Relaxed point defects in Cs2SbAs5Mg8 (P4/mmm)

Each is one defect in a periodic cell, named by the atoms that it adds and removes. Nearby atoms may have rearranged, and its site needn't be the most stable one. Unless it was free, the lattice is the bulk crystal's, which may come from another functional.

One As vacancy (As19Cs8Mg32Sb4, charge -1), relaxed in r2SCAN:
63
Lattice="-12.7949 0 0 0 -12.7949 0 -6.3975 -6.3975 10.9587" pbc="T T T"
Cs -6.394 -6.378 0.007
Cs -9.544 -3.193 0.018
Cs -3.234 -3.196 0.01
Cs -6.396 -0.01 0.005
As -9.579 -12.83 2.376
As -3.218 -12.811 2.377
As -6.406 -9.597 2.432
As -9.582 -6.382 2.385
As -3.216 -6.365 2.375
As -12.796 -3.199 2.421
As -6.403 -3.2 2.412
Mg -14.487 -11.007 3.594
Mg -11.115 -11.026 3.561
Mg -14.475 -8.168 3.56
Mg -11.103 -8.191 3.6
Mg -14.426 -14.399 3.712
Mg -11.16 -14.406 3.716
Mg -8.033 -14.432 3.723
Mg -4.771 -14.427 3.726
Mg -8.075 -11.15 3.74
Mg -4.758 -11.158 3.743
Mg -4.737 -8.04 3.731
Mg -14.432 -4.787 3.711
Mg -11.169 -4.795 3.717
Mg -8.032 -4.765 3.732
Mg -4.768 -4.763 3.717
Mg -8.051 -8.04 3.753
Sb -12.794 -12.689 5.387
Sb -12.791 -6.508 5.386
As -9.596 -15.997 5.487
Sb -6.41 -12.796 5.502
Sb -6.396 -6.401 5.502
As -3.207 -3.201 5.479
As -9.531 -9.596 5.616
As -3.286 -9.599 5.594
Mg -14.426 -14.403 7.173
Mg -11.172 -14.406 7.19
Mg -14.441 -11.158 7.222
Mg -11.14 -11.152 7.233
Mg -14.442 -8.044 7.217
Mg -11.139 -8.045 7.24
Mg -14.423 -4.798 7.168
Mg -11.167 -4.792 7.192
Mg -8.035 -14.428 7.258
Mg -4.767 -14.422 7.251
Mg -8.026 -11.139 7.326
Mg -4.771 -11.146 7.301
Mg -8.023 -8.054 7.327
Mg -4.768 -8.05 7.3
Mg -8.03 -4.771 7.26
Mg -4.762 -4.77 7.252
As -12.814 -16.001 8.471
As -6.39 -15.995 8.589
As -15.975 -12.819 8.567
As -9.615 -12.825 8.577
As -12.801 -9.6 8.559
As -15.971 -6.379 8.563
As -9.613 -6.372 8.58
As -6.377 -9.593 8.673
Cs -15.828 -15.982 10.932
Cs -9.664 -15.99 10.917
Cs -6.391 -12.706 10.939
Cs -19.177 -6.471 10.944

One Sb vacancy (As20Cs8Mg32Sb3, charge +3), relaxed in r2SCAN:
63
Lattice="-12.7949 0 0 0 -12.7949 0 -6.3975 -6.3975 10.9587" pbc="T T T"
Cs -12.789 -0.007 0.012
As -6.401 -9.612 2.368
As -9.61 -6.397 2.369
As -3.184 -6.394 2.363
As -6.399 -3.186 2.37
As -9.637 -12.802 2.478
As -3.161 -12.796 2.479
As -12.795 -9.635 2.482
As -12.789 -3.16 2.48
Mg -14.522 -14.523 3.674
Mg -11.065 -14.526 3.68
Mg -7.991 -14.439 3.743
Mg -4.804 -14.438 3.741
Mg -7.992 -11.156 3.737
Mg -4.805 -11.152 3.738
Mg -14.527 -11.065 3.672
Mg -11.067 -11.07 3.676
Mg -14.44 -7.989 3.737
Mg -11.153 -7.991 3.742
Mg -8.014 -8.017 3.681
Mg -4.784 -8.01 3.672
Mg -14.436 -4.806 3.736
Mg -11.151 -4.806 3.744
Mg -8.019 -4.778 3.681
Mg -4.778 -4.784 3.68
As -9.597 -15.993 5.482
Sb -6.397 -12.796 5.475
As -9.6 -9.603 5.475
As -3.196 -9.601 5.467
Sb -12.795 -6.399 5.475
Sb -6.397 -6.399 5.475
As -15.989 -3.197 5.474
Mg -7.988 -14.442 7.212
Mg -4.802 -14.438 7.213
Mg -7.99 -11.156 7.208
Mg -4.803 -11.155 7.206
Mg -14.437 -7.992 7.206
Mg -11.153 -7.993 7.213
Mg -14.436 -4.808 7.207
Mg -11.148 -4.81 7.212
Mg -14.521 -14.524 7.271
Mg -11.062 -14.529 7.275
Mg -14.523 -11.068 7.268
Mg -11.067 -11.071 7.274
Mg -8.016 -8.015 7.268
Mg -4.775 -8.021 7.269
Mg -8.01 -4.789 7.278
Mg -4.78 -4.782 7.268
As -12.794 -15.958 8.465
As -15.951 -12.793 8.469
As -9.634 -12.799 8.469
As -12.799 -9.639 8.468
As -6.392 -15.983 8.582
As -6.395 -9.612 8.578
As -15.978 -6.401 8.581
As -9.61 -6.404 8.587
Cs -12.8 -12.792 10.936
Cs -12.786 -19.185 10.955
Cs -15.992 -15.994 10.954
Cs -9.597 -15.995 10.953
Cs -6.406 -12.805 10.955
Cs -15.992 -9.599 10.954
Cs -9.597 -9.599 10.954

One Mg vacancy (As20Cs8Mg31Sb4, charge -1, atomic moments summing to 0.5 μB), relaxed in r2SCAN:
63
Lattice="-12.7949 0 0 0 -12.7949 0 -6.3975 -6.3975 10.9587" pbc="T T T"
Cs -6.355 -12.773 0.005
Cs -3.199 -9.571 0.004
Cs -0.018 -6.413 0.024
Cs -3.2 -3.208 0
Cs -12.782 -12.733 0.09
Cs -9.653 -9.597 0.065
As -12.922 -9.497 2.242
As -9.607 -12.863 2.408
As -3.202 -12.797 2.411
As -6.451 -9.615 2.441
As -9.616 -6.472 2.442
As -3.282 -6.342 2.401
As -12.817 -3.241 2.396
As -6.427 -3.195 2.399
Mg -14.305 -11.136 3.627
Mg -14.451 -7.998 3.614
Mg -11.183 -14.48 3.704
Mg -14.417 -14.418 3.726
Mg -4.777 -14.411 3.719
Mg -4.767 -11.159 3.73
Mg -11.202 -8.293 3.716
Mg -4.804 -8.02 3.726
Mg -14.453 -4.777 3.736
Mg -11.193 -4.843 3.719
Mg -8.051 -4.804 3.718
Mg -8.03 -14.449 3.767
Mg -8.178 -11.145 3.78
Mg -8.042 -8.036 3.811
Mg -4.8 -4.74 3.758
Sb -12.724 -12.778 5.382
As -3.204 -15.992 5.485
Sb -6.406 -12.786 5.486
As -3.196 -9.579 5.47
Sb -12.801 -6.428 5.472
Sb -6.383 -6.373 5.517
As -9.593 -3.223 5.488
As -9.519 -9.534 5.582
Mg -14.375 -11.154 7.15
Mg -11.129 -11.145 7.122
Mg -14.374 -14.415 7.158
Mg -11.163 -14.404 7.198
Mg -4.755 -14.415 7.23
Mg -4.746 -11.144 7.222
Mg -14.407 -8.031 7.233
Mg -11.137 -8.021 7.243
Mg -14.403 -4.776 7.24
Mg -11.167 -4.772 7.228
Mg -8.018 -14.411 7.254
Mg -8.005 -11.136 7.268
Mg -8.005 -8.02 7.281
Mg -4.745 -8.025 7.256
Mg -8.019 -4.757 7.264
Mg -4.752 -4.761 7.271
As -12.784 -15.981 8.541
As -15.94 -12.782 8.497
As -9.603 -12.783 8.541
As -12.774 -9.615 8.537
As -6.38 -15.977 8.572
As -6.351 -9.591 8.604
As -15.97 -6.394 8.588
As -9.595 -6.372 8.592
Cs -12.808 -12.819 10.939
Cs -15.997 -9.656 10.949

One interstitial As atom (As21Cs8Mg32Sb4, charge +1), loosely relaxed in r2SCAN:
65
Lattice="-12.7949 0 0 0 -12.7949 0 -6.3975 -6.3975 10.9587" pbc="T T T"
Cs -6.258 -12.789 0.003
Cs -3.252 -9.439 -0.001
Cs -0.831 -0.01 0.015
As -9.459 -12.778 2.321
As -12.823 -9.555 2.367
As -6.357 -9.522 2.398
As -9.586 -6.382 2.447
As -3.2 -6.38 2.4
As -12.824 -3.208 2.371
As -6.355 -3.234 2.398
As -3.242 -12.769 2.492
Mg -11.167 -14.446 3.605
Mg -11.168 -11.115 3.603
Mg -7.957 -14.49 3.701
Mg -14.422 -14.423 3.728
Mg -14.42 -11.127 3.731
Mg -7.958 -11.064 3.7
Mg -14.429 -7.997 3.718
Mg -11.177 -8.011 3.722
Mg -14.43 -4.761 3.718
Mg -11.181 -4.753 3.723
Mg -4.774 -14.433 3.754
Mg -4.777 -11.113 3.759
Mg -8.003 -7.99 3.751
Mg -4.749 -7.983 3.754
Mg -8.003 -4.769 3.751
Mg -4.746 -4.771 3.756
As -9.591 -15.952 5.428
Sb -12.727 -12.78 5.394
As -9.591 -9.607 5.428
As -15.987 -16.002 5.519
Sb -6.434 -12.778 5.451
As -15.987 -9.55 5.527
Sb -12.833 -6.384 5.503
Sb -6.336 -6.379 5.559
Mg -14.394 -14.39 7.201
Mg -11.139 -14.39 7.198
Mg -8.031 -14.395 7.23
Mg -4.78 -14.407 7.227
Mg -14.395 -11.172 7.202
Mg -11.141 -11.174 7.196
Mg -8.027 -11.163 7.236
Mg -4.778 -11.152 7.233
Mg -11.17 -8.042 7.199
Mg -8.022 -8.029 7.229
Mg -11.171 -4.73 7.2
Mg -8.024 -4.738 7.232
Mg -14.355 -8.093 7.255
Mg -4.771 -8.048 7.347
Mg -14.356 -4.669 7.252
Mg -4.774 -4.713 7.345
As -15.978 -12.783 8.503
As -9.642 -6.387 8.47
As -12.748 -15.927 8.554
As -6.425 -15.947 8.579
As -9.595 -12.781 8.556
As -12.751 -9.636 8.555
As -6.42 -9.608 8.585
As -15.861 -6.379 8.631
Cs -15.992 -15.686 10.948
Cs -12.809 -12.793 10.953
Cs -6.424 -12.785 10.957
Cs -15.979 -9.895 10.958
Cs -9.659 -9.746 10.95
As -16.798 -6.425 10.951

One interstitial As atom (As21Cs8Mg32Sb4, charge +3), relaxed in r2SCAN:
65
Lattice="-12.7949 0 0 0 -12.7949 0 -6.3975 -6.3975 10.9587" pbc="T T T"
Cs -3.202 -9.641 0.034
Cs -12.763 -6.397 0.017
Cs -6.428 -6.397 0.01
Cs -3.202 -3.164 0.024
As -12.831 -9.568 2.345
As -6.37 -9.563 2.341
As -12.84 -3.231 2.338
As -6.36 -3.237 2.332
As -9.599 -6.39 2.422
As -3.2 -6.401 2.352
As -9.598 -12.797 2.457
As -3.208 -12.796 2.458
Mg -11.251 -14.491 3.6
Mg -7.949 -14.496 3.589
Mg -11.241 -11.099 3.622
Mg -7.96 -11.093 3.612
Mg -14.441 -14.467 3.707
Mg -4.764 -14.47 3.702
Mg -14.437 -11.128 3.707
Mg -4.766 -11.123 3.705
Mg -14.443 -8.007 3.702
Mg -11.208 -8.009 3.68
Mg -7.991 -8.007 3.684
Mg -4.756 -8.003 3.697
Mg -14.445 -4.795 3.699
Mg -11.214 -4.782 3.679
Mg -7.985 -4.783 3.677
Mg -4.752 -4.796 3.699
As -9.597 -15.879 5.474
Sb -12.748 -12.804 5.475
As -9.58 -12.837 5.495
Sb -6.455 -12.803 5.473
As -9.594 -9.697 5.475
As -3.2 -9.596 5.476
Sb -12.787 -6.399 5.477
Sb -6.406 -6.395 5.475
As -3.204 -3.208 5.474
Mg -14.436 -14.472 7.243
Mg -4.756 -14.473 7.246
Mg -14.432 -11.131 7.245
Mg -4.758 -11.128 7.247
Mg -14.44 -8.008 7.25
Mg -4.748 -4.799 7.248
Mg -11.257 -14.508 7.337
Mg -7.934 -14.512 7.349
Mg -11.248 -11.089 7.315
Mg -7.946 -11.085 7.325
Mg -11.204 -8.013 7.269
Mg -7.986 -8.012 7.266
Mg -4.751 -8.007 7.251
Mg -14.442 -4.8 7.253
Mg -11.211 -4.793 7.279
Mg -7.981 -4.793 7.279
As -15.994 -12.8 8.494
As -9.596 -12.8 8.452
As -9.596 -6.403 8.533
As -12.836 -16.034 8.617
As -6.353 -16.036 8.62
As -12.827 -9.57 8.608
As -6.362 -9.567 8.61
As -15.993 -6.405 8.596
Cs -15.993 -15.959 10.925
Cs -15.993 -9.631 10.921
Cs -12.773 -6.403 10.938
Cs -6.424 -6.402 10.939

One interstitial As atom (As21Cs8Mg32Sb4, charge -1), loosely relaxed in r2SCAN:
65
Lattice="-12.7949 0 0 0 -12.7949 0 -6.3975 -6.3975 10.9587" pbc="T T T"
Cs -3.274 -9.577 0.049
Cs -6.382 -6.395 0.035
Cs -0.058 -6.389 0.034
Cs -3.221 -3.245 0.047
As -8.833 -11.902 1.948
As -10.491 -13.741 1.967
As -3.245 -12.792 2.418
As -12.818 -9.625 2.364
As -9.631 -6.403 2.424
As -3.243 -6.399 2.428
As -6.466 -3.166 2.369
As -6.337 -9.462 2.475
As -12.957 -3.345 2.468
Mg -11.118 -11.47 3.237
Mg -8.205 -14.15 3.28
Mg -14.502 -14.454 3.72
Mg -4.871 -14.393 3.705
Mg -14.418 -11.187 3.707
Mg -4.787 -11.139 3.727
Mg -11.145 -8.168 3.748
Mg -14.431 -8.056 3.715
Mg -8.005 -7.907 3.742
Mg -11.269 -4.897 3.707
Mg -4.843 -4.735 3.717
Mg -8.124 -4.642 3.745
Mg -4.756 -7.97 3.818
Mg -14.528 -4.829 3.823
Mg -11.387 -14.737 4.037
Mg -7.922 -10.88 4.019
As -3.272 -15.981 5.5
Sb -12.784 -12.768 5.473
Sb -6.478 -12.812 5.48
As -15.996 -9.606 5.503
Sb -12.823 -6.465 5.519
Sb -6.437 -6.324 5.526
As -9.66 -16.035 5.584
As -9.593 -9.533 5.602
Mg -14.458 -14.422 7.194
Mg -8.086 -14.421 7.231
Mg -4.834 -14.415 7.224
Mg -14.429 -11.178 7.226
Mg -11.168 -11.155 7.215
Mg -4.814 -11.164 7.202
Mg -14.469 -4.783 7.245
Mg -11.211 -14.416 7.314
Mg -8.047 -11.158 7.315
Mg -14.45 -8.044 7.267
Mg -11.171 -8.034 7.293
Mg -8.052 -8.006 7.268
Mg -4.79 -8.009 7.252
Mg -11.207 -4.769 7.253
Mg -8.082 -4.744 7.291
Mg -4.808 -4.748 7.29
As -16.034 -12.798 8.503
As -12.86 -15.994 8.565
As -6.446 -15.959 8.586
As -9.63 -12.789 8.605
As -12.809 -9.625 8.577
As -6.4 -9.587 8.577
As -16.021 -6.398 8.568
As -9.63 -6.379 8.606
Cs -16.021 -15.691 10.831
Cs -15.908 -9.851 10.773
Cs -12.685 -6.471 10.796
Cs -6.657 -6.378 10.811

One interstitial As atom (As21Cs8Mg32Sb4, charge -3), loosely relaxed in r2SCAN:
65
Lattice="-12.7949 0 0 0 -12.7949 0 -6.3975 -6.3975 10.9587" pbc="T T T"
Cs -3.21 -9.644 0.046
Cs -9.552 -3.19 0.046
Cs -12.69 -12.729 0.059
Cs -6.518 -12.678 0.072
Cs -12.742 -6.453 0.06
Cs -6.461 -6.499 0.056
Cs -3.215 -3.182 0.066
As -9.568 -9.63 2.123
As -9.595 -13.118 2.396
As -13.108 -9.597 2.366
As -6.077 -9.599 2.394
As -9.597 -6.087 2.365
As -3.201 -12.843 2.458
As -3.195 -6.346 2.455
As -12.848 -3.204 2.454
As -6.352 -3.198 2.458
Mg -11.121 -11.126 3.41
Mg -11.104 -8.09 3.405
Mg -8.069 -8.074 3.402
Mg -8.066 -11.128 3.463
Mg -11.161 -14.496 3.781
Mg -8.04 -14.498 3.79
Mg -14.419 -14.42 3.76
Mg -4.779 -14.416 3.763
Mg -14.481 -11.157 3.772
Mg -4.698 -11.155 3.79
Mg -14.482 -8.037 3.771
Mg -4.699 -8.034 3.78
Mg -14.418 -4.777 3.767
Mg -4.775 -4.775 3.76
Mg -11.158 -4.713 3.771
Mg -8.038 -4.714 3.771
As -15.996 -15.994 5.511
Sb -12.744 -12.746 5.48
Sb -6.454 -12.741 5.483
Sb -12.732 -6.461 5.477
Sb -6.45 -6.452 5.474
As -9.603 -16.004 5.613
As -15.987 -9.591 5.612
As -9.593 -9.604 5.742
Mg -14.398 -14.393 7.148
Mg -4.801 -14.393 7.146
Mg -14.392 -4.802 7.148
Mg -4.802 -4.798 7.148
Mg -11.145 -14.407 7.273
Mg -8.059 -14.406 7.273
Mg -14.399 -11.141 7.271
Mg -11.123 -11.128 7.317
Mg -8.069 -11.126 7.331
Mg -4.79 -11.136 7.273
Mg -14.398 -8.051 7.275
Mg -11.12 -8.075 7.323
Mg -8.067 -8.072 7.316
Mg -4.789 -8.05 7.273
Mg -11.143 -4.797 7.276
Mg -8.053 -4.797 7.271
As -12.8 -15.995 8.497
As -6.404 -15.994 8.49
As -15.996 -12.79 8.489
As -15.994 -6.395 8.497
As -9.599 -12.826 8.669
As -12.817 -9.602 8.67
As -6.369 -9.596 8.671
As -9.593 -6.377 8.671
Cs -16.041 -15.945 10.052

One interstitial As atom (As21Cs8Mg32Sb4, charge +2, atomic moments summing to 0.5 μB), relaxed in r2SCAN:
65
Lattice="-12.7949 0 0 0 -12.7949 0 -6.3975 -6.3975 10.9587" pbc="T T T"
Cs -3.197 -9.639 0.021
Cs -3.203 -3.164 0.017
Cs -6.393 -0.005 0
Cs -0.008 -0.002 0
As -9.601 -6.397 2.342
As -3.207 -12.798 2.446
As -12.811 -9.578 2.369
As -6.384 -9.566 2.358
As -3.2 -6.4 2.362
As -12.818 -3.23 2.362
As -6.389 -3.227 2.363
As -9.596 -12.798 2.48
Mg -14.431 -14.46 3.702
Mg -11.203 -14.524 3.676
Mg -8.001 -14.526 3.682
Mg -4.777 -14.458 3.698
Mg -14.426 -11.141 3.703
Mg -11.196 -11.075 3.692
Mg -7.999 -11.061 3.673
Mg -4.773 -11.13 3.698
Mg -14.436 -8.016 3.709
Mg -11.182 -7.987 3.684
Mg -8.014 -7.98 3.683
Mg -4.762 -8.008 3.704
Mg -14.438 -4.789 3.707
Mg -11.187 -4.815 3.687
Mg -8.02 -4.812 3.684
Mg -4.761 -4.786 3.705
As -3.205 -15.98 5.474
Sb -12.741 -12.806 5.476
As -9.566 -12.801 5.501
Sb -6.457 -12.79 5.476
As -3.2 -9.617 5.476
As -9.59 -9.475 5.475
Sb -12.808 -6.406 5.477
Sb -6.388 -6.395 5.471
As -9.607 -3.327 5.476
Mg -14.426 -14.463 7.249
Mg -14.421 -11.143 7.249
Mg -11.203 -11.062 7.246
Mg -14.434 -8.017 7.242
Mg -4.756 -8.011 7.239
Mg -14.434 -4.793 7.244
Mg -4.758 -4.789 7.238
Mg -11.207 -14.543 7.26
Mg -7.989 -14.545 7.256
Mg -4.769 -14.46 7.253
Mg -4.765 -11.133 7.254
Mg -7.984 -11.048 7.268
Mg -11.178 -7.988 7.267
Mg -8.009 -7.981 7.265
Mg -11.184 -4.823 7.268
Mg -8.014 -4.82 7.268
As -9.593 -12.799 8.432
As -15.994 -12.8 8.507
As -12.814 -16.029 8.592
As -6.381 -16.028 8.588
As -12.808 -9.577 8.585
As -6.375 -9.564 8.593
As -15.995 -6.402 8.585
As -9.597 -6.404 8.611
Cs -15.998 -15.968 10.933
Cs -12.813 -12.796 10.949
Cs -15.993 -9.628 10.935
Cs -19.177 -12.799 10.956

One interstitial As atom (As21Cs8Mg32Sb4, charge -2, atomic moments summing to 0.5 μB), loosely relaxed in r2SCAN:
65
Lattice="-12.7949 0 0 0 -12.7949 0 -6.3975 -6.3975 10.9587" pbc="T T T"
Cs -3.202 -9.64 0.044
Cs -12.744 -6.451 0.043
Cs -9.555 -3.198 0.044
Cs -12.694 -12.735 0.064
Cs -6.532 -12.663 0.062
Cs -6.459 -6.498 0.064
Cs -3.219 -3.18 0.055
As -9.533 -9.662 2.112
As -9.634 -13.016 2.422
As -3.213 -12.821 2.435
As -13.005 -9.636 2.39
As -6.18 -9.561 2.422
As -3.186 -6.364 2.432
As -9.558 -6.189 2.391
As -12.83 -3.213 2.432
As -6.373 -3.187 2.436
Mg -11.103 -8.091 3.442
Mg -11.109 -11.112 3.644
Mg -8.052 -11.144 3.551
Mg -8.083 -8.086 3.645
Mg -14.426 -14.425 3.731
Mg -4.786 -14.409 3.741
Mg -14.452 -8.045 3.749
Mg -14.411 -4.784 3.748
Mg -4.769 -4.767 3.732
Mg -11.15 -4.743 3.75
Mg -11.182 -14.491 3.778
Mg -8.05 -14.468 3.77
Mg -14.477 -11.173 3.769
Mg -4.728 -11.145 3.769
Mg -4.704 -8.013 3.777
Mg -8.022 -4.718 3.77
As -15.996 -15.993 5.488
Sb -12.762 -12.759 5.488
Sb -6.447 -12.748 5.476
Sb -12.733 -6.462 5.461
Sb -6.433 -6.432 5.486
As -9.605 -16.003 5.571
As -15.988 -9.59 5.57
As -9.591 -9.604 5.726
Mg -14.404 -14.399 7.149
Mg -4.801 -14.394 7.139
Mg -14.39 -4.804 7.134
Mg -4.795 -4.79 7.15
Mg -11.149 -14.416 7.264
Mg -8.059 -14.409 7.253
Mg -14.408 -11.141 7.261
Mg -11.137 -11.141 7.33
Mg -8.056 -11.139 7.331
Mg -4.787 -11.136 7.253
Mg -11.134 -8.061 7.319
Mg -8.053 -8.057 7.33
Mg -14.401 -8.048 7.254
Mg -4.78 -8.046 7.265
Mg -11.148 -4.794 7.254
Mg -8.053 -4.787 7.261
As -12.801 -16.002 8.49
As -6.409 -15.988 8.483
As -16.001 -12.786 8.481
As -15.988 -6.394 8.49
As -12.821 -9.598 8.65
As -9.599 -12.829 8.651
As -6.366 -9.596 8.653
As -9.596 -6.373 8.651
Cs -16.046 -15.942 10.009

One interstitial Sb atom (As20Cs8Mg32Sb5, charge +1), relaxed in r2SCAN:
65
Lattice="-12.7949 0 0 0 -12.7949 0 -6.3975 -6.3975 10.9587" pbc="T T T"
Cs -6.309 -12.725 0.009
Sb -10.418 -12.115 0.049
Cs -9.676 -3.29 0.009
As -12.793 -9.593 2.325
As -9.479 -12.856 2.448
As -6.357 -9.541 2.411
As -3.207 -6.391 2.385
As -12.832 -3.228 2.396
As -6.365 -3.237 2.411
As -3.256 -12.798 2.493
As -9.585 -6.35 2.476
Mg -11.17 -11.14 3.631
Mg -11.191 -14.478 3.674
Mg -14.44 -14.444 3.746
Mg -14.406 -11.159 3.68
Mg -7.954 -11.102 3.712
Mg -14.419 -8.029 3.673
Mg -11.174 -8.031 3.686
Mg -4.745 -7.996 3.747
Mg -14.442 -4.785 3.72
Mg -11.19 -4.764 3.747
Mg -7.949 -14.518 3.766
Mg -4.783 -14.445 3.772
Mg -4.77 -11.13 3.765
Mg -8.003 -7.998 3.757
Mg -8.006 -4.767 3.771
Mg -4.752 -4.783 3.757
Sb -12.751 -12.789 5.41
As -9.596 -9.623 5.421
As -15.996 -16.019 5.529
As -9.594 -15.975 5.465
Sb -6.42 -12.794 5.48
As -15.977 -9.557 5.489
Sb -12.842 -6.414 5.473
Sb -6.356 -6.387 5.542
Mg -14.4 -14.397 7.188
Mg -11.143 -14.406 7.203
Mg -14.394 -11.16 7.178
Mg -11.152 -11.18 7.195
Mg -8.037 -11.185 7.228
Mg -4.775 -11.15 7.207
Mg -14.365 -8.104 7.219
Mg -11.186 -8.054 7.18
Mg -8.047 -8.047 7.198
Mg -11.181 -4.751 7.181
Mg -8.026 -14.415 7.261
Mg -4.778 -14.416 7.258
Mg -4.798 -8.062 7.294
Mg -8.027 -4.755 7.258
Mg -14.372 -4.711 7.255
Mg -4.786 -4.732 7.326
As -12.758 -15.949 8.535
As -15.973 -12.742 8.474
As -12.763 -9.632 8.548
As -9.662 -6.407 8.455
As -6.415 -15.972 8.599
As -9.606 -12.79 8.558
As -6.432 -9.623 8.552
As -15.901 -6.443 8.562
Cs -9.604 -15.934 10.949
Cs -15.589 -15.211 10.943
Cs -6.424 -12.805 10.95
Cs -7.275 -6.823 10.941
Cs -12.679 -12.666 10.952
Cs -9.76 -9.788 10.951

One interstitial Sb atom (As20Cs8Mg32Sb5, charge +3), loosely relaxed in r2SCAN:
65
Lattice="-12.7949 0 0 0 -12.7949 0 -6.3975 -6.3975 10.9587" pbc="T T T"
Cs -3.194 -9.634 0.036
Cs -12.751 -6.384 0.032
Cs -6.429 -6.385 0.032
Cs -3.196 -3.136 0.053
As -12.853 -9.53 2.322
As -6.334 -9.531 2.326
As -12.84 -3.236 2.34
As -6.346 -3.236 2.339
As -9.59 -12.783 2.399
As -3.195 -12.784 2.441
As -9.592 -6.387 2.41
As -3.193 -6.381 2.362
Mg -11.273 -11.071 3.534
Mg -7.913 -11.069 3.545
Mg -11.254 -14.501 3.574
Mg -7.926 -14.499 3.579
Mg -14.437 -14.453 3.704
Mg -4.748 -14.452 3.704
Mg -14.441 -11.111 3.701
Mg -4.743 -11.112 3.703
Mg -14.444 -7.985 3.717
Mg -11.204 -7.994 3.675
Mg -7.979 -7.991 3.674
Mg -4.741 -7.983 3.711
Mg -14.44 -4.784 3.717
Mg -11.197 -4.781 3.691
Mg -7.989 -4.779 3.688
Mg -4.742 -4.783 3.717
As -15.989 -15.987 5.479
As -9.593 -15.905 5.48
Sb -12.765 -12.777 5.48
Sb -6.412 -12.774 5.48
Sb -9.595 -12.734 5.482
As -9.589 -9.69 5.479
As -15.985 -9.579 5.481
Sb -12.778 -6.396 5.482
Sb -6.403 -6.391 5.479
Mg -14.444 -7.987 7.245
Mg -4.737 -7.987 7.245
Mg -14.437 -4.789 7.248
Mg -4.74 -4.785 7.241
Mg -14.43 -14.456 7.256
Mg -4.741 -14.454 7.255
Mg -14.437 -11.114 7.258
Mg -4.737 -11.115 7.257
Mg -11.203 -7.998 7.29
Mg -7.975 -7.999 7.285
Mg -11.193 -4.789 7.274
Mg -7.983 -4.788 7.277
Mg -11.25 -14.511 7.379
Mg -7.922 -14.506 7.375
Mg -11.273 -11.075 7.426
Mg -7.905 -11.075 7.419
As -15.982 -12.788 8.519
As -12.834 -16.035 8.623
As -6.34 -16.033 8.62
As -9.589 -12.788 8.553
As -12.85 -9.532 8.64
As -6.326 -9.535 8.636
As -15.989 -6.385 8.6
As -9.589 -6.399 8.552
Cs -15.986 -15.933 10.907
Cs -15.985 -9.631 10.926
Cs -12.756 -6.387 10.935
Cs -6.425 -6.389 10.926

One interstitial Sb atom (As20Cs8Mg32Sb5, charge -1), relaxed in r2SCAN:
65
Lattice="-12.7949 0 0 0 -12.7949 0 -6.3975 -6.3975 10.9587" pbc="T T T"
Cs -6.322 -6.366 0.04
Cs -0.073 -6.302 0.043
Cs -3.228 -9.552 0.053
Cs -3.144 -3.218 0.056
Sb -8.717 -11.773 1.729
As -10.48 -13.756 1.968
As -3.201 -12.768 2.418
As -12.794 -9.595 2.37
As -9.602 -6.359 2.432
As -3.194 -6.356 2.436
As -6.423 -3.149 2.367
As -6.272 -9.396 2.474
As -12.928 -3.319 2.491
Mg -11.114 -11.458 3.236
Mg -8.159 -14.138 3.262
Mg -14.467 -14.426 3.734
Mg -4.836 -14.364 3.7
Mg -14.391 -11.153 3.715
Mg -4.748 -11.104 3.707
Mg -11.103 -8.148 3.747
Mg -14.392 -8.02 3.718
Mg -7.958 -7.856 3.724
Mg -11.239 -4.866 3.73
Mg -4.8 -4.704 3.722
Mg -4.699 -7.923 3.831
Mg -8.09 -4.608 3.754
Mg -14.493 -4.798 3.851
Mg -11.354 -14.716 4.066
Mg -7.855 -10.802 4.053
As -3.241 -15.95 5.513
Sb -6.456 -12.783 5.464
Sb -12.754 -12.738 5.481
As -15.96 -9.569 5.499
Sb -12.786 -6.44 5.535
Sb -6.398 -6.288 5.527
As -9.633 -16.021 5.603
As -9.556 -9.501 5.611
Mg -14.426 -14.392 7.203
Mg -8.06 -14.391 7.222
Mg -4.806 -14.373 7.203
Mg -14.395 -11.137 7.215
Mg -11.13 -11.13 7.214
Mg -4.785 -11.121 7.177
Mg -11.182 -14.392 7.331
Mg -8.015 -11.128 7.32
Mg -14.418 -8.012 7.274
Mg -11.12 -8.01 7.286
Mg -8.005 -7.978 7.261
Mg -4.753 -7.976 7.253
Mg -14.435 -4.756 7.281
Mg -11.172 -4.74 7.27
Mg -8.038 -4.709 7.288
Mg -4.769 -4.714 7.298
As -16.011 -12.742 8.475
As -12.83 -15.961 8.588
As -6.414 -15.913 8.579
As -9.595 -12.76 8.606
As -12.766 -9.603 8.566
As -6.361 -9.56 8.574
As -15.994 -6.377 8.579
As -9.566 -6.352 8.595
Cs -12.464 -6.564 10.73
Cs -16.15 -15.431 10.773
Cs -15.866 -9.809 10.768
Cs -6.578 -6.335 10.801
